Relaxed structures from a DFT study of an adlayer of N(CH3)2 on Si-terminated TiSi(210) (axes b < c < a)

They can include metastable forms and reference structures, such as a clean host or a free molecule. Learned potentials proposed many of the starting structures, and made any amorphous part.

A slab (C2H6NSi32Ti32), relaxed in rev-vdW-DF2 with the first 36 atoms held:
73
Lattice="10.9641 0 0 -4.5495 8.8918 0 0 0 25" pbc="T T F"
Si -0.157 1.901 6
Si 4.657 3.206 6
Si -2.432 6.347 6
Si 2.382 7.652 6
Ti 2.087 3.151 6.142
Ti 6.984 4.295 6.142
Ti -0.188 7.597 6.142
Ti 4.709 8.741 6.142
Ti 1.447 0.019 6.636
Ti 6.344 1.162 6.636
Ti -0.828 4.465 6.636
Ti 4.069 5.608 6.636
Si 3.774 1.107 6.778
Si 8.588 2.413 6.778
Si 1.499 5.553 6.778
Si 6.313 6.859 6.778
Si 8.401 0.67 8.426
Si 2.251 1.975 8.426
Si 6.126 5.116 8.426
Si -0.024 6.421 8.426
Ti -0.319 1.92 8.568
Ti 4.578 3.064 8.568
Ti -2.594 6.366 8.568
Ti 2.303 7.51 8.568
Ti 7.73 3.234 9.062
Ti 1.663 4.377 9.062
Ti 5.455 7.68 9.062
Ti -0.612 8.823 9.062
Si 6.182 1.181 9.204
Si -0.907 4.322 9.204
Si 3.907 5.627 9.204
Si -3.182 8.768 9.204
Si -0.155 0.744 10.852
Si 3.72 3.885 10.852
Si -2.43 5.19 10.852
Si 1.445 8.331 10.852
Ti 8.229 0.699 11.028
Ti 2.172 1.819 11.039
Ti 5.954 5.135 11.019
Ti -0.098 6.265 11.045
Ti 5.313 2.001 11.502
Ti -0.755 3.14 11.514
Ti 3.057 6.431 11.541
Ti -3.018 7.588 11.508
Si 7.616 3.138 11.622
Si 1.516 4.336 11.632
Si 5.362 7.564 11.636
Si -0.756 8.786 11.624
Ti -0.223 0.626 13.346
Ti 3.567 3.881 13.332
Ti -2.498 5.07 13.357
Ti 1.297 8.364 13.359
Si 3.871 8.395 13.394
Si 1.293 2.71 13.537
Si 6.157 3.932 13.483
Si -0.975 7.161 13.532
Ti 2.93 0.814 13.767
Ti 7.847 1.913 13.766
Ti 0.638 5.244 13.779
Ti 5.545 6.365 13.878
Si 5.226 1.832 14.168
Si -0.953 3.174 14.195
Si -3.221 7.618 14.192
Si 2.893 6.318 14.277
N 4.223 6.276 15.636
H 3.991 4.143 15.77
H 4.33 8.359 16.071
C 4.164 5.021 16.416
C 4.312 7.399 16.599
H 5.12 4.853 16.94
H 3.346 5.06 17.16
H 5.239 7.309 17.187
H 3.448 7.383 17.288

A slab (C2H6NSi32Ti32), relaxed in rev-vdW-DF2 with the first 36 atoms held:
73
Lattice="10.9641 0 0 -4.5495 8.8918 0 0 0 25" pbc="T T F"
Si -0.157 1.901 6
Si 4.657 3.206 6
Si -2.432 6.347 6
Si 2.382 7.652 6
Ti 2.087 3.151 6.142
Ti 6.984 4.295 6.142
Ti -0.188 7.597 6.142
Ti 4.709 8.741 6.142
Ti 1.447 0.019 6.636
Ti 6.344 1.162 6.636
Ti -0.828 4.465 6.636
Ti 4.069 5.608 6.636
Si 3.774 1.107 6.778
Si 8.588 2.413 6.778
Si 1.499 5.553 6.778
Si 6.313 6.859 6.778
Si 8.401 0.67 8.426
Si 2.251 1.975 8.426
Si 6.126 5.116 8.426
Si -0.024 6.421 8.426
Ti -0.319 1.92 8.568
Ti 4.578 3.064 8.568
Ti -2.594 6.366 8.568
Ti 2.303 7.51 8.568
Ti 7.73 3.234 9.062
Ti 1.663 4.377 9.062
Ti 5.455 7.68 9.062
Ti -0.612 8.823 9.062
Si 6.182 1.181 9.204
Si -0.907 4.322 9.204
Si 3.907 5.627 9.204
Si -3.182 8.768 9.204
Si -0.155 0.744 10.852
Si 3.72 3.885 10.852
Si -2.43 5.19 10.852
Si 1.445 8.331 10.852
Ti 8.228 0.692 11.011
Ti 2.172 1.824 11.032
Ti -0.101 6.272 11.033
Ti 5.961 5.132 11.053
Ti 5.328 1.998 11.509
Ti -0.736 3.143 11.5
Ti 3.045 6.455 11.504
Ti -3.026 7.587 11.515
Si 1.522 4.355 11.617
Si 5.348 7.585 11.628
Si -0.759 8.79 11.621
Si 7.643 3.114 11.696
Ti 1.301 8.371 13.343
Ti -0.189 0.628 13.352
Ti 3.593 3.928 13.351
Ti -2.484 5.091 13.353
Si 1.315 2.736 13.516
Si 6.175 3.932 13.52
Si -0.968 7.175 13.533
Si 3.897 8.386 13.481
Ti 2.916 0.823 13.757
Ti 0.67 5.281 13.758
Ti 5.59 6.361 13.773
Ti 7.829 1.909 14.129
Si -0.905 3.22 14.142
Si 5.16 1.859 14.15
Si 2.963 6.305 14.176
Si -3.208 7.625 14.199
N 7.668 1.815 16.059
H 2.625 8.655 16.204
H 8.101 3.869 16.347
C 7.263 0.656 16.836
C 7.783 2.986 16.916
H 6.283 0.834 17.325
H 6.809 3.214 17.392
H 8.005 0.446 17.631
H 8.521 2.807 17.722

A slab (C2H6NSi32Ti32), relaxed in rev-vdW-DF2 with the first 36 atoms held:
73
Lattice="10.9641 0 0 -4.5495 8.8918 0 0 0 25" pbc="T T F"
Si -0.157 1.901 6
Si 4.657 3.206 6
Si -2.432 6.347 6
Si 2.382 7.652 6
Ti 2.087 3.151 6.142
Ti 6.984 4.295 6.142
Ti -0.188 7.597 6.142
Ti 4.709 8.741 6.142
Ti 1.447 0.019 6.636
Ti 6.344 1.162 6.636
Ti -0.828 4.465 6.636
Ti 4.069 5.608 6.636
Si 3.774 1.107 6.778
Si 8.588 2.413 6.778
Si 1.499 5.553 6.778
Si 6.313 6.859 6.778
Si 8.401 0.67 8.426
Si 2.251 1.975 8.426
Si 6.126 5.116 8.426
Si -0.024 6.421 8.426
Ti -0.319 1.92 8.568
Ti 4.578 3.064 8.568
Ti -2.594 6.366 8.568
Ti 2.303 7.51 8.568
Ti 7.73 3.234 9.062
Ti 1.663 4.377 9.062
Ti 5.455 7.68 9.062
Ti -0.612 8.823 9.062
Si 6.182 1.181 9.204
Si -0.907 4.322 9.204
Si 3.907 5.627 9.204
Si -3.182 8.768 9.204
Si -0.155 0.744 10.852
Si 3.72 3.885 10.852
Si -2.43 5.19 10.852
Si 1.445 8.331 10.852
Ti 8.225 0.7 11.023
Ti 2.176 1.821 11.05
Ti 5.954 5.144 11.037
Ti -0.094 6.266 11.041
Ti 5.317 2 11.511
Ti -0.757 3.121 11.547
Ti 3.038 6.442 11.517
Ti -3.024 7.587 11.514
Si 7.622 3.132 11.648
Si 1.514 4.334 11.64
Si 5.345 7.585 11.615
Si -0.752 8.792 11.627
Ti -0.169 0.606 13.313
Ti -2.506 5.138 13.324
Ti 3.603 3.929 13.362
Ti 1.331 8.38 13.351
Si 6.186 3.931 13.514
Si -0.947 7.188 13.528
Si 3.914 8.393 13.483
Si 1.327 2.732 13.57
Ti 2.963 0.839 13.772
Ti 0.714 5.317 13.778
Ti 5.617 6.366 13.754
Ti 7.909 1.946 13.88
Si 5.266 1.843 14.201
Si -0.913 3.345 14.229
Si 3.005 6.311 14.195
Si -3.187 7.634 14.195
H 10.518 0.702 15.629
N 9.204 2.41 15.616
H 8.031 4.113 16.126
C 9.936 1.344 16.317
C 8.557 3.285 16.623
H 9.234 0.68 16.849
H -0.31 1.77 17.042
H 7.821 2.703 17.202
H -1.655 3.706 17.314

A slab (C2H6NSi32Ti32), relaxed in rev-vdW-DF2 with the first 36 atoms held:
73
Lattice="10.9641 0 0 -4.5495 8.8918 0 0 0 25" pbc="T T F"
Si -0.157 1.901 6
Si 4.657 3.206 6
Si -2.432 6.347 6
Si 2.382 7.652 6
Ti 2.087 3.151 6.142
Ti 6.984 4.295 6.142
Ti -0.188 7.597 6.142
Ti 4.709 8.741 6.142
Ti 1.447 0.019 6.636
Ti 6.344 1.162 6.636
Ti -0.828 4.465 6.636
Ti 4.069 5.608 6.636
Si 3.774 1.107 6.778
Si 8.588 2.413 6.778
Si 1.499 5.553 6.778
Si 6.313 6.859 6.778
Si 8.401 0.67 8.426
Si 2.251 1.975 8.426
Si 6.126 5.116 8.426
Si -0.024 6.421 8.426
Ti -0.319 1.92 8.568
Ti 4.578 3.064 8.568
Ti -2.594 6.366 8.568
Ti 2.303 7.51 8.568
Ti 7.73 3.234 9.062
Ti 1.663 4.377 9.062
Ti 5.455 7.68 9.062
Ti -0.612 8.823 9.062
Si 6.182 1.181 9.204
Si -0.907 4.322 9.204
Si 3.907 5.627 9.204
Si -3.182 8.768 9.204
Si -0.155 0.744 10.852
Si 3.72 3.885 10.852
Si -2.43 5.19 10.852
Si 1.445 8.331 10.852
Ti 2.174 1.827 11.033
Ti 5.953 5.138 11.01
Ti -0.103 6.269 11.032
Ti 8.236 0.686 11.053
Ti 5.32 2.01 11.505
Ti -0.751 3.141 11.515
Ti 3.053 6.444 11.51
Ti -3.01 7.589 11.5
Si 7.623 3.139 11.628
Si 1.516 4.344 11.62
Si -0.752 8.801 11.617
Si 5.369 7.56 11.696
Ti 3.576 3.925 13.343
Ti -0.209 0.646 13.353
Ti -2.464 5.074 13.352
Ti 1.319 8.374 13.351
Si 1.307 2.729 13.533
Si 6.172 3.941 13.481
Si -0.959 7.182 13.516
Si 3.901 8.378 13.519
Ti 2.945 0.836 13.758
Ti 7.865 1.916 13.773
Ti 0.643 5.269 13.757
Ti 5.557 6.357 14.13
Si -3.179 7.668 14.142
Si 5.238 1.86 14.177
Si -0.933 3.179 14.199
Si 2.887 6.305 14.152
N 5.407 6.284 16.06
H 4.973 4.22 16.224
H 5.783 8.351 16.326
C 5.04 5.12 16.849
C 5.496 7.465 16.906
H 4.06 5.274 17.344
H 4.52 7.67 17.389
H 5.793 4.937 17.64
H 6.246 7.313 17.707

A slab (C2H6NSi32Ti32), relaxed in rev-vdW-DF2 with the first 36 atoms held:
73
Lattice="10.9641 0 0 -4.5495 8.8918 0 0 0 25" pbc="T T F"
Si -0.157 1.901 6
Si 4.657 3.206 6
Si -2.432 6.347 6
Si 2.382 7.652 6
Ti 2.087 3.151 6.142
Ti 6.984 4.295 6.142
Ti -0.188 7.597 6.142
Ti 4.709 8.741 6.142
Ti 1.447 0.019 6.636
Ti 6.344 1.162 6.636
Ti -0.828 4.465 6.636
Ti 4.069 5.608 6.636
Si 3.774 1.107 6.778
Si 8.588 2.413 6.778
Si 1.499 5.553 6.778
Si 6.313 6.859 6.778
Si 8.401 0.67 8.426
Si 2.251 1.975 8.426
Si 6.126 5.116 8.426
Si -0.024 6.421 8.426
Ti -0.319 1.92 8.568
Ti 4.578 3.064 8.568
Ti -2.594 6.366 8.568
Ti 2.303 7.51 8.568
Ti 7.73 3.234 9.062
Ti 1.663 4.377 9.062
Ti 5.455 7.68 9.062
Ti -0.612 8.823 9.062
Si 6.182 1.181 9.204
Si -0.907 4.322 9.204
Si 3.907 5.627 9.204
Si -3.182 8.768 9.204
Si -0.155 0.744 10.852
Si 3.72 3.885 10.852
Si -2.43 5.19 10.852
Si 1.445 8.331 10.852
Ti 2.174 1.827 11.033
Ti 5.953 5.138 11.01
Ti -0.103 6.269 11.032
Ti 8.236 0.686 11.053
Ti 5.32 2.01 11.505
Ti -0.751 3.141 11.515
Ti 3.053 6.444 11.51
Ti -3.01 7.589 11.5
Si 7.623 3.139 11.628
Si 1.516 4.344 11.62
Si -0.752 8.801 11.617
Si 5.369 7.56 11.697
Ti 3.576 3.925 13.343
Ti -0.209 0.646 13.353
Ti -2.464 5.074 13.352
Ti 1.319 8.374 13.351
Si 1.307 2.729 13.533
Si 6.172 3.941 13.481
Si -0.959 7.182 13.516
Si 3.901 8.378 13.519
Ti 2.945 0.835 13.758
Ti 7.865 1.916 13.773
Ti 0.642 5.269 13.757
Ti 5.556 6.357 14.13
Si -3.179 7.667 14.142
Si 5.238 1.86 14.177
Si -0.933 3.179 14.199
Si 2.886 6.305 14.152
N 5.405 6.279 16.06
H 4.947 4.219 16.218
H 5.802 8.342 16.335
C 5.026 5.117 16.845
C 5.507 7.455 16.911
H 4.048 5.28 17.342
H 4.533 7.668 17.397
H 5.778 4.922 17.634
H 6.256 7.293 17.71

A slab (C4H12N2Si32Ti32), relaxed in rev-vdW-DF2 with the first 36 atoms held:
82
Lattice="10.9641 0 0 -4.5495 8.8918 0 0 0 25" pbc="T T F"
Si -0.157 1.901 6
Si 4.657 3.206 6
Si -2.432 6.347 6
Si 2.382 7.652 6
Ti 2.087 3.151 6.142
Ti 6.984 4.295 6.142
Ti -0.188 7.597 6.142
Ti 4.709 8.741 6.142
Ti 1.447 0.019 6.636
Ti 6.344 1.162 6.636
Ti -0.828 4.465 6.636
Ti 4.069 5.608 6.636
Si 3.774 1.107 6.778
Si 8.588 2.413 6.778
Si 1.499 5.553 6.778
Si 6.313 6.859 6.778
Si 8.401 0.67 8.426
Si 2.251 1.975 8.426
Si 6.126 5.116 8.426
Si -0.024 6.421 8.426
Ti -0.319 1.92 8.568
Ti 4.578 3.064 8.568
Ti -2.594 6.366 8.568
Ti 2.303 7.51 8.568
Ti 7.73 3.234 9.062
Ti 1.663 4.377 9.062
Ti 5.455 7.68 9.062
Ti -0.612 8.823 9.062
Si 6.182 1.181 9.204
Si -0.907 4.322 9.204
Si 3.907 5.627 9.204
Si -3.182 8.768 9.204
Si -0.155 0.744 10.852
Si 3.72 3.885 10.852
Si -2.43 5.19 10.852
Si 1.445 8.331 10.852
Ti 8.232 0.697 11.021
Ti 5.957 5.132 11.017
Ti -0.1 6.266 11.026
Ti 2.167 1.833 11.054
Ti 5.31 2.003 11.508
Ti -0.749 3.143 11.5
Ti 3.064 6.442 11.535
Ti -3.005 7.586 11.507
Si 7.614 3.136 11.616
Si 5.376 7.56 11.624
Si -0.752 8.793 11.621
Si 1.506 4.372 11.7
Ti -0.195 0.617 13.338
Ti 3.584 3.879 13.342
Ti -2.497 5.056 13.348
Ti 1.317 8.384 13.352
Si 3.9 8.4 13.384
Si 1.302 2.715 13.543
Si 6.165 3.927 13.486
Si -0.959 7.15 13.478
Ti 2.935 0.814 13.762
Ti 7.835 1.898 13.753
Ti 5.573 6.368 13.856
Si -0.971 3.106 14.147
Si 5.226 1.834 14.18
Ti 0.644 5.253 14.16
Si 2.937 6.356 14.246
Si -3.19 7.603 14.198
N 4.236 6.267 15.612
H 3.912 4.139 15.723
N 0.55 5.399 16.101
H 4.38 8.341 16.075
H 0.393 7.508 16.188
C 4.168 5 16.369
H 0.877 3.342 16.491
C 4.361 7.373 16.589
H 5.144 4.776 16.831
C 0.325 6.629 16.843
C 0.559 4.259 17.004
H 3.396 5.057 17.156
H 5.3 7.262 17.155
H -0.682 6.63 17.307
H 3.512 7.358 17.298
H -0.451 4.083 17.427
H 1.067 6.74 17.661
H 1.247 4.437 17.856

A slab (C4H12N2Si32Ti32), relaxed in rev-vdW-DF2 with the first 36 atoms held:
82
Lattice="10.9641 0 0 -4.5495 8.8918 0 0 0 25" pbc="T T F"
Si -0.157 1.901 6
Si 4.657 3.206 6
Si -2.432 6.347 6
Si 2.382 7.652 6
Ti 2.087 3.151 6.142
Ti 6.984 4.295 6.142
Ti -0.188 7.597 6.142
Ti 4.709 8.741 6.142
Ti 1.447 0.019 6.636
Ti 6.344 1.162 6.636
Ti -0.828 4.465 6.636
Ti 4.069 5.608 6.636
Si 3.774 1.107 6.778
Si 8.588 2.413 6.778
Si 1.499 5.553 6.778
Si 6.313 6.859 6.778
Si 8.401 0.67 8.426
Si 2.251 1.975 8.426
Si 6.126 5.116 8.426
Si -0.024 6.421 8.426
Ti -0.319 1.92 8.568
Ti 4.578 3.064 8.568
Ti -2.594 6.366 8.568
Ti 2.303 7.51 8.568
Ti 7.73 3.234 9.062
Ti 1.663 4.377 9.062
Ti 5.455 7.68 9.062
Ti -0.612 8.823 9.062
Si 6.182 1.181 9.204
Si -0.907 4.322 9.204
Si 3.907 5.627 9.204
Si -3.182 8.768 9.204
Si -0.155 0.744 10.852
Si 3.72 3.885 10.852
Si -2.43 5.19 10.852
Si 1.445 8.331 10.852
Ti 8.23 0.699 11.03
Ti 2.174 1.82 11.026
Ti 5.956 5.13 11.018
Ti -0.106 6.271 11.027
Ti 5.312 1.999 11.508
Ti -0.754 3.158 11.547
Ti 3.061 6.436 11.546
Ti -3.016 7.585 11.501
Si 7.614 3.136 11.629
Si 1.511 4.365 11.638
Si 5.362 7.562 11.631
Si -0.755 8.786 11.622
Ti -0.228 0.613 13.347
Ti 3.562 3.877 13.327
Ti -2.529 5.069 13.335
Si 1.303 2.667 13.399
Ti 1.295 8.35 13.365
Si 3.865 8.389 13.395
Si 6.142 3.927 13.491
Si -0.971 7.137 13.496
Ti 2.929 0.795 13.767
Ti 7.815 1.904 13.779
Ti 0.627 5.199 13.88
Ti 5.545 6.369 13.874
Si 5.215 1.819 14.179
Si -3.221 7.613 14.176
Si -0.965 3.107 14.293
Si 2.9 6.301 14.303
N -0.174 4.159 15.67
N 4.258 6.312 15.654
H 4.07 4.184 15.833
H -1.982 5.302 15.827
H 1.542 2.967 16.076
H 4.312 8.404 16.051
C -1.198 4.867 16.468
C 4.261 5.073 16.458
C 0.753 3.506 16.616
C 4.338 7.452 16.594
H 5.245 4.93 16.937
H -0.734 5.698 17.026
H -1.682 4.177 17.186
H 3.484 5.116 17.244
H 5.284 7.402 17.159
H 0.209 2.792 17.263
H 1.225 4.27 17.256
H 3.493 7.421 17.308

A slab (C4H12N2Si32Ti32), relaxed in rev-vdW-DF2 with the first 36 atoms held:
82
Lattice="10.9641 0 0 -4.5495 8.8918 0 0 0 25" pbc="T T F"
Si -0.157 1.901 6
Si 4.657 3.206 6
Si -2.432 6.347 6
Si 2.382 7.652 6
Ti 2.087 3.151 6.142
Ti 6.984 4.295 6.142
Ti -0.188 7.597 6.142
Ti 4.709 8.741 6.142
Ti 1.447 0.019 6.636
Ti 6.344 1.162 6.636
Ti -0.828 4.465 6.636
Ti 4.069 5.608 6.636
Si 3.774 1.107 6.778
Si 8.588 2.413 6.778
Si 1.499 5.553 6.778
Si 6.313 6.859 6.778
Si 8.401 0.67 8.426
Si 2.251 1.975 8.426
Si 6.126 5.116 8.426
Si -0.024 6.421 8.426
Ti -0.319 1.92 8.568
Ti 4.578 3.064 8.568
Ti -2.594 6.366 8.568
Ti 2.303 7.51 8.568
Ti 7.73 3.234 9.062
Ti 1.663 4.377 9.062
Ti 5.455 7.68 9.062
Ti -0.612 8.823 9.062
Si 6.182 1.181 9.204
Si -0.907 4.322 9.204
Si 3.907 5.627 9.204
Si -3.182 8.768 9.204
Si -0.155 0.744 10.852
Si 3.72 3.885 10.852
Si -2.43 5.19 10.852
Si 1.445 8.331 10.852
Ti 8.231 0.69 11.01
Ti 2.173 1.823 11.041
Ti 5.957 5.136 11.01
Ti -0.102 6.269 11.041
Ti 5.328 1.99 11.536
Ti -0.746 3.142 11.515
Ti 3.053 6.435 11.536
Ti -3.021 7.588 11.515
Si 7.634 3.12 11.636
Si 1.515 4.341 11.628
Si 5.359 7.566 11.636
Si -0.76 8.787 11.628
Ti -0.229 0.627 13.349
Ti 3.55 3.905 13.332
Ti -2.504 5.073 13.349
Ti 1.275 8.351 13.332
Si 6.128 3.969 13.376
Si 3.853 8.415 13.377
Si 1.291 2.708 13.54
Si -0.984 7.154 13.54
Ti 2.918 0.8 13.778
Ti 0.642 5.246 13.778
Ti 7.805 1.921 13.874
Ti 5.53 6.367 13.874
Si -0.957 3.171 14.2
Si -3.232 7.617 14.2
Si 5.171 1.887 14.268
Si 2.896 6.333 14.267
N 6.499 1.861 15.653
N 4.224 6.305 15.652
H 3.965 4.188 15.874
H 1.692 8.637 15.879
H 6.705 3.948 16.033
H 4.433 8.39 16.036
C 6.313 0.66 16.491
C 4.034 5.102 16.487
C 6.704 2.997 16.579
C 4.429 7.438 16.58
H 5.39 0.745 17.097
H 7.68 2.889 17.083
H 3.109 5.186 17.09
H 5.403 7.327 17.087
H 7.17 0.548 17.172
H 4.888 4.988 17.172
H 5.912 3.012 17.349
H 3.635 7.454 17.348

A slab (C4H12N2Si32Ti32), relaxed in rev-vdW-DF2 with the first 36 atoms held:
82
Lattice="10.9641 0 0 -4.5495 8.8918 0 0 0 25" pbc="T T F"
Si -0.157 1.901 6
Si 4.657 3.206 6
Si -2.432 6.347 6
Si 2.382 7.652 6
Ti 2.087 3.151 6.142
Ti 6.984 4.295 6.142
Ti -0.188 7.597 6.142
Ti 4.709 8.741 6.142
Ti 1.447 0.019 6.636
Ti 6.344 1.162 6.636
Ti -0.828 4.465 6.636
Ti 4.069 5.608 6.636
Si 3.774 1.107 6.778
Si 8.588 2.413 6.778
Si 1.499 5.553 6.778
Si 6.313 6.859 6.778
Si 8.401 0.67 8.426
Si 2.251 1.975 8.426
Si 6.126 5.116 8.426
Si -0.024 6.421 8.426
Ti -0.319 1.92 8.568
Ti 4.578 3.064 8.568
Ti -2.594 6.366 8.568
Ti 2.303 7.51 8.568
Ti 7.73 3.234 9.062
Ti 1.663 4.377 9.062
Ti 5.455 7.68 9.062
Ti -0.612 8.823 9.062
Si 6.182 1.181 9.204
Si -0.907 4.322 9.204
Si 3.907 5.627 9.204
Si -3.182 8.768 9.204
Si -0.155 0.744 10.852
Si 3.72 3.885 10.852
Si -2.43 5.19 10.852
Si 1.445 8.331 10.852
Ti 2.174 1.827 11.023
Ti 5.954 5.136 11.012
Ti -0.111 6.276 11.012
Ti 8.238 0.685 11.057
Ti 5.316 2.007 11.512
Ti -0.751 3.159 11.543
Ti 3.058 6.449 11.515
Ti -3.009 7.585 11.493
Si 7.62 3.135 11.631
Si 1.51 4.371 11.627
Si -0.753 8.8 11.613
Si 5.368 7.557 11.692
Ti 3.572 3.917 13.339
Ti -2.497 5.072 13.33
Ti -0.21 0.628 13.358
Si 1.32 2.683 13.4
Ti 1.312 8.367 13.354
Si 6.158 3.935 13.483
Si -0.955 7.155 13.472
Si 3.896 8.372 13.525
Ti 2.946 0.812 13.762
Ti 7.833 1.909 13.783
Ti 0.632 5.224 13.866
Ti 5.557 6.353 14.13
Si -3.178 7.656 14.129
Si 5.226 1.849 14.188
Si 2.876 6.3 14.165
Si -0.94 3.103 14.286
N -0.202 4.214 15.64
H -2.074 5.27 15.759
H 1.549 3.087 16.085
N 5.426 6.258 16.067
H 5.038 4.187 16.241
H 5.767 8.332 16.322
C -1.258 4.907 16.409
C 0.76 3.64 16.608
C 5.081 5.093 16.86
H -0.839 5.79 16.921
C 5.493 7.443 16.907
H -1.704 4.229 17.161
H 1.231 4.452 17.187
H 0.243 2.956 17.307
H 4.092 5.228 17.348
H 4.513 7.637 17.387
H 5.829 4.931 17.662
H 6.245 7.311 17.712

A slab (C6H18N3Si32Ti32), relaxed in rev-vdW-DF2 with the first 36 atoms held:
91
Lattice="10.9641 0 0 -4.5495 8.8918 0 0 0 25" pbc="T T F"
Si -0.157 1.901 6
Si 4.657 3.206 6
Si -2.432 6.347 6
Si 2.382 7.652 6
Ti 2.087 3.151 6.142
Ti 6.984 4.295 6.142
Ti -0.188 7.597 6.142
Ti 4.709 8.741 6.142
Ti 1.447 0.019 6.636
Ti 6.344 1.162 6.636
Ti -0.828 4.465 6.636
Ti 4.069 5.608 6.636
Si 3.774 1.107 6.778
Si 8.588 2.413 6.778
Si 1.499 5.553 6.778
Si 6.313 6.859 6.778
Si 8.401 0.67 8.426
Si 2.251 1.975 8.426
Si 6.126 5.116 8.426
Si -0.024 6.421 8.426
Ti -0.319 1.92 8.568
Ti 4.578 3.064 8.568
Ti -2.594 6.366 8.568
Ti 2.303 7.51 8.568
Ti 7.73 3.234 9.062
Ti 1.663 4.377 9.062
Ti 5.455 7.68 9.062
Ti -0.612 8.823 9.062
Si 6.182 1.181 9.204
Si -0.907 4.322 9.204
Si 3.907 5.627 9.204
Si -3.182 8.768 9.204
Si -0.155 0.744 10.852
Si 3.72 3.885 10.852
Si -2.43 5.19 10.852
Si 1.445 8.331 10.852
Ti 8.239 0.682 11.039
Ti 2.173 1.832 11.019
Ti 5.963 5.124 11.027
Ti -0.113 6.282 11.009
Ti 5.324 2.008 11.502
Ti -0.737 3.161 11.54
Ti 3.066 6.464 11.504
Ti -3.007 7.583 11.488
Si 1.514 4.388 11.614
Si -0.758 8.805 11.604
Si 7.642 3.109 11.694
Si 5.379 7.554 11.701
Ti 3.579 3.954 13.334
Ti -2.492 5.086 13.337
Ti 1.3 8.388 13.343
Ti -0.186 0.638 13.357
Si 1.341 2.708 13.39
Si 6.165 3.936 13.487
Si -0.954 7.166 13.47
Si 3.904 8.395 13.493
Ti 2.929 0.815 13.745
Ti 0.647 5.246 13.84
Si 5.156 1.881 14.148
Ti 7.846 1.922 14.143
Si -3.188 7.651 14.119
Ti 5.553 6.332 14.162
Si 2.874 6.351 14.151
Si -0.883 3.122 14.253
N -0.202 4.232 15.616
H -2.128 5.197 15.711
N 7.894 1.79 16.085
H 1.562 3.142 16.09
H 4.15 4.367 16.124
N 5.468 6.037 16.108
H 9.36 0.28 16.211
H 6.627 3.449 16.403
C -1.267 4.937 16.358
C 0.763 3.695 16.599
H 6.867 7.539 16.655
C 4.557 5.133 16.799
H -0.883 5.882 16.779
C 8.658 0.827 16.854
C 7.031 2.583 16.944
C 6.208 6.792 17.114
H -1.657 4.305 17.175
H 1.22 4.527 17.162
H 3.701 5.692 17.234
H 7.988 0.083 17.334
H 6.176 1.979 17.316
H 0.255 3.019 17.311
H 5.071 4.615 17.633
H 9.232 1.327 17.663
H 6.826 6.111 17.736
H 7.585 2.954 17.83
H 5.515 7.315 17.803

A slab (C6H18N3Si32Ti32), relaxed in rev-vdW-DF2 with the first 36 atoms held:
91
Lattice="10.9641 0 0 -4.5495 8.8918 0 0 0 25" pbc="T T F"
Si -0.157 1.901 6
Si 4.657 3.206 6
Si -2.432 6.347 6
Si 2.382 7.652 6
Ti 2.087 3.151 6.142
Ti 6.984 4.295 6.142
Ti -0.188 7.597 6.142
Ti 4.709 8.741 6.142
Ti 1.447 0.019 6.636
Ti 6.344 1.162 6.636
Ti -0.828 4.465 6.636
Ti 4.069 5.608 6.636
Si 3.774 1.107 6.778
Si 8.588 2.413 6.778
Si 1.499 5.553 6.778
Si 6.313 6.859 6.778
Si 8.401 0.67 8.426
Si 2.251 1.975 8.426
Si 6.126 5.116 8.426
Si -0.024 6.421 8.426
Ti -0.319 1.92 8.568
Ti 4.578 3.064 8.568
Ti -2.594 6.366 8.568
Ti 2.303 7.51 8.568
Ti 7.73 3.234 9.062
Ti 1.663 4.377 9.062
Ti 5.455 7.68 9.062
Ti -0.612 8.823 9.062
Si 6.182 1.181 9.204
Si -0.907 4.322 9.204
Si 3.907 5.627 9.204
Si -3.182 8.768 9.204
Si -0.155 0.744 10.852
Si 3.72 3.885 10.852
Si -2.43 5.19 10.852
Si 1.445 8.331 10.852
Ti 8.232 0.692 11.013
Ti 2.174 1.823 11.027
Ti 5.958 5.13 11.011
Ti -0.109 6.275 11.024
Ti 5.327 1.988 11.542
Ti 3.058 6.439 11.539
Ti -3.017 7.587 11.507
Si 7.631 3.118 11.643
Ti -0.745 3.163 11.55
Si 1.51 4.37 11.634
Si 5.361 7.563 11.63
Si -0.759 8.788 11.626
Ti 3.546 3.902 13.326
Ti -2.534 5.069 13.331
Ti 1.276 8.336 13.338
Ti -0.238 0.62 13.352
Si 1.299 2.668 13.397
Si 6.115 3.961 13.394
Si 3.848 8.404 13.368
Si -0.98 7.129 13.502
Ti 2.909 0.78 13.777
Ti 7.77 1.898 13.875
Ti 0.641 5.199 13.878
Ti 5.532 6.371 13.87
Si -3.233 7.613 14.183
Si 5.152 1.869 14.272
Si -0.978 3.121 14.309
Si 2.909 6.316 14.298
N 6.467 1.821 15.671
N -0.136 4.161 15.679
N 4.267 6.38 15.671
H -1.921 5.332 15.865
H 1.671 8.59 15.857
H 4.043 4.277 15.969
H 4.412 8.483 15.991
H 1.55 2.924 16.07
H 6.69 3.893 16.083
C 6.254 0.607 16.482
C -1.111 4.919 16.489
C 6.625 2.938 16.619
C 0.775 3.476 16.616
C 4.155 5.205 16.552
C 4.473 7.545 16.556
H 5.304 0.673 17.047
H -0.613 5.772 16.983
H 5.476 7.489 17.014
H 7.08 0.492 17.201
H 7.554 2.798 17.197
H 5.06 5.118 17.173
H 3.283 5.308 17.226
H 0.213 2.768 17.256
H 5.777 2.968 17.329
H 1.266 4.22 17.266
H -1.561 4.273 17.267
H 3.719 7.549 17.364
